Relaxed crystal structures

RbB4N4 (P-6m2), relaxed in r2SCAN:
{"group": "P-6m2", "cell": {"a": 5.001, "c": 8.279}, "sites": [["Rb", "1b", 0, 0, 0.5], ["B", "1e", "2/3", "1/3", 0], ["B", "3j", 0.1668, 0.8332, 0], ["N", "1c", "1/3", "2/3", 0], ["N", "3j", 0.8334, 0.1666, 0]]}

UNTe (P4/nmm), relaxed in r2SCAN:
{"group": "P4/nmm", "origin": 2, "cell": {"a": 3.867, "c": 8.783}, "sites": [["U", "2c", 0.25, 0.25, 0.1329], ["N", "2a", 0.75, 0.25, 0], ["Te", "2c", 0.25, 0.25, 0.6691]]}

UNTe (P4/nmm), relaxed in r2SCAN:
{"group": "P4/nmm", "origin": 2, "cell": {"a": 3.823, "c": 9.674}, "sites": [["U", "2c", 0.25, 0.25, 0.1222], ["N", "2a", 0.75, 0.25, 0], ["Te", "2c", 0.25, 0.25, 0.6736]]}

KU2N2Te2 (I4/mmm), relaxed in r2SCAN:
{"group": "I4/mmm", "cell": {"a": 3.918, "c": 21.573}, "sites": [["K", "2a", 0, 0, 0], ["U", "4e", 0, 0, 0.197], ["N", "4d", 0, 0.5, 0.25], ["Te", "4e", 0, 0, 0.39]]}
